Relaxed surfaces of TeBa3S2 (P-3m1)

Miller indices refer to the conventional cell with roughly a = 4.7 Å, c = 11.4 Å. A slab's termination, or an adsorbate's site, needn't be the most stable one. Unless it was free, the lattice is the bulk crystal's, which may come from another functional.

A (01-12) slab (15 Ba, 10 S and 5 Te atoms), relaxed in r2SCAN+rVV10:
30
Lattice="4.6536 0 0 0 14.0162 0 0 0 29.2637" pbc="T T F"
Te 0 13.983 7.838
Ba 2.327 2.556 7.917
S 0 4.8 8.089
Ba 2.327 7.045 8.191
Ba 2.327 11.448 8.184
S 0 9.259 8.256
Ba 0 4.854 11.221
Te 2.327 2.31 11.286
S 2.327 7.094 11.323
Ba 0 9.335 11.393
S 2.327 11.574 11.368
Ba 0 13.796 11.36
Ba 2.327 7.178 14.545
Te 0 4.635 14.632
S 0 9.411 14.638
Ba 2.327 11.643 14.632
S 0 13.876 14.626
Ba 2.327 2.093 14.718
S 2.327 2.176 17.941
Ba 0 9.49 17.904
S 2.327 11.712 17.896
Ba 0 13.952 17.871
Ba 0 4.417 18.042
Te 2.327 6.96 17.978
S 0 0.012 21.007
Ba 2.327 2.225 21.073
Ba 2.327 11.838 21.079
S 0 4.47 21.175
Ba 2.327 6.714 21.347
Te 0 9.303 21.425

A (01-13) slab (30 Ba, 20 S and 10 Te atoms), relaxed in r2SCAN+rVV10:
60
Lattice="9.3072 0 0 -2.3268 16.6633 0 0 0 29.6666" pbc="T T F"
Ba 0.001 3.451 8.024
S 2.15 1.54 8.408
S 7.157 1.542 8.408
Ba 2.327 16.269 8.612
Ba 6.979 15.972 8.68
Te 0.06 13.563 9.078
Te 4.592 13.559 9.073
Ba 2.322 11.187 9.944
Ba 6.985 11.221 9.926
S -0.01 9.066 10.457
S 4.664 9.096 10.464
S 0.003 4.718 10.859
Ba 2.372 6.971 10.894
Ba 6.937 6.971 10.895
S 4.652 4.82 11.258
Ba 2.402 2.505 11.367
Ba 6.905 2.506 11.367
Te 0.001 0.004 11.978
Te 2.327 16.65 12.003
Ba 0 14.186 12.533
Ba 4.653 14.186 12.528
S 2.331 11.981 13.005
S 6.976 11.989 12.992
Ba -0.001 9.805 13.52
Ba 4.655 9.803 13.534
S 2.305 7.601 13.937
S 7.002 7.599 13.941
Ba 0 5.372 14.26
Ba 4.654 5.387 14.324
Te 2.327 2.924 14.833
Te 6.98 2.924 14.833
Ba 0 0.462 15.343
Ba 4.654 0.477 15.407
S 0.021 14.911 15.73
S 4.632 14.912 15.725
Ba 2.328 12.706 16.146
Ba 6.979 12.708 16.132
S -0.004 10.53 16.662
S 4.658 10.522 16.675
Ba 2.327 8.325 17.134
Ba 6.981 8.326 17.139
Te 4.653 5.844 17.688
Te 0 5.861 17.664
Ba 2.251 3.343 18.3
Ba 7.056 3.342 18.3
S 0.002 1.028 18.409
S 4.651 1.13 18.808
Ba -0.046 15.541 18.773
Ba 4.697 15.54 18.772
S 2.337 13.445 19.21
S 6.97 13.415 19.203
Ba 0.005 11.324 19.723
Ba 4.649 11.291 19.741
Te 2.267 8.948 20.589
Te 7.042 8.953 20.593
Ba 4.655 6.539 20.986
Ba 0 6.243 21.055
S 2.503 4.309 21.259
S 6.804 4.306 21.259
Ba 4.652 2.398 21.643

A (01-11) slab (24 Ba, 16 S and 8 Te atoms), relaxed in r2SCAN+rVV10:
48
Lattice="9.3072 0 0 -2.3268 12.1544 0 0 0 31.0085" pbc="T T F"
Te 0.001 0.404 7.613
Ba 2.172 2.74 8.49
Ba 7.131 2.74 8.488
S 4.657 4.639 9.217
S -0.006 4.73 9.312
Ba 2.344 6.808 9.989
Ba 6.964 6.838 9.978
S 0.022 8.844 10.631
S 4.633 8.848 10.642
Ba 6.983 11.049 10.7
Ba 2.325 10.903 11.169
Te 6.944 1.325 11.548
Te 2.363 1.325 11.55
Ba 0.001 3.805 12.33
Ba 4.652 3.815 12.263
S 2.323 5.93 12.998
S 6.983 5.922 12.988
Ba -0.033 8.095 13.649
Ba 4.684 8.091 13.669
S 2.327 10.249 14.223
S 6.98 10.257 14.219
Ba 2.3 0.195 14.862
Ba 7.007 0.202 14.852
Te 0 2.678 15.526
Te 4.654 2.667 15.483
Ba 2.353 5.151 16.146
Ba 6.954 5.143 16.156
S 4.654 7.243 16.79
S 0 7.25 16.785
Ba 6.95 9.409 17.34
Ba 2.359 9.404 17.359
S 0.003 11.57 18.011
S 4.651 11.578 18.02
Ba 0.002 1.53 18.746
Ba 4.652 1.541 18.679
Te 2.291 4.02 19.458
Te 7.017 4.02 19.46
Ba 0.002 6.597 19.839
Ba 4.651 6.451 20.309
S 2.304 8.656 20.378
S 7.001 8.652 20.367
Ba -0.017 10.692 21.02
Ba 4.67 10.662 21.03
S 4.659 0.616 21.697
S -0.004 0.706 21.792
Ba 2.481 2.605 22.518
Ba 6.83 2.605 22.52
Te 4.653 4.941 23.396

A (0001) slab (6 Ba, 4 S and 2 Te atoms), relaxed in r2SCAN+rVV10:
12
Lattice="4.6536 0 0 0 8.0603 0 0 0 27.2668" pbc="T T F"
Ba 0 0.2 8.292
S 2.327 6.947 9.566
S 0 2.516 9.901
Ba 0 5.291 11.313
Ba 2.327 1.39 11.661
Te 2.327 4.198 13.588
Te 0 7.893 13.679
Ba 0 2.64 15.606
Ba 2.327 6.8 15.954
S 2.327 1.514 17.365
S 0 5.144 17.7
Ba 2.327 3.83 18.975

A (01-12) slab (21 Ba, 14 S and 7 Te atoms), relaxed in r2SCAN+rVV10 with the first 10 atoms held:
42
Lattice="4.6536 0 0 0 14.0162 0 0 0 35.8578" pbc="T T F"
S 0 13.883 14.7
Ba 2.327 2.103 14.77
Ba 0 9.485 17.791
Te 2.327 6.953 17.929
S 2.327 11.721 17.861
Ba 0 13.961 17.929
S 2.327 2.184 17.997
Ba 0 4.421 18.067
Ba 2.327 11.802 21.088
S 0 0.023 21.158
Ba 2.327 2.557 7.945
Te 0 13.993 7.867
S 0 4.8 8.1
Ba 2.327 7.046 8.178
S 0 9.264 8.235
Ba 2.327 11.458 8.183
Ba 0 4.854 11.231
Te 2.327 2.312 11.321
S 2.327 7.094 11.303
Ba 0 9.341 11.368
S 2.327 11.586 11.363
Ba 0 13.804 11.389
Ba 2.327 7.174 14.512
Te 0 4.635 14.65
S 0 9.415 14.584
Ba 2.327 11.662 14.626
Ba 2.327 2.243 21.231
Te 0 9.271 21.208
S 0 4.49 21.274
Ba 2.327 6.732 21.346
Ba 0 0.101 24.469
S 2.327 2.319 24.494
Ba 0 4.564 24.49
Te 2.327 11.593 24.537
S 2.327 6.812 24.555
Ba 0 9.052 24.627
S 0 4.641 27.623
Ba 2.327 2.448 27.675
Ba 2.327 6.859 27.68
S 0 9.105 27.757
Ba 2.327 11.348 27.913
Te 0 13.929 27.991
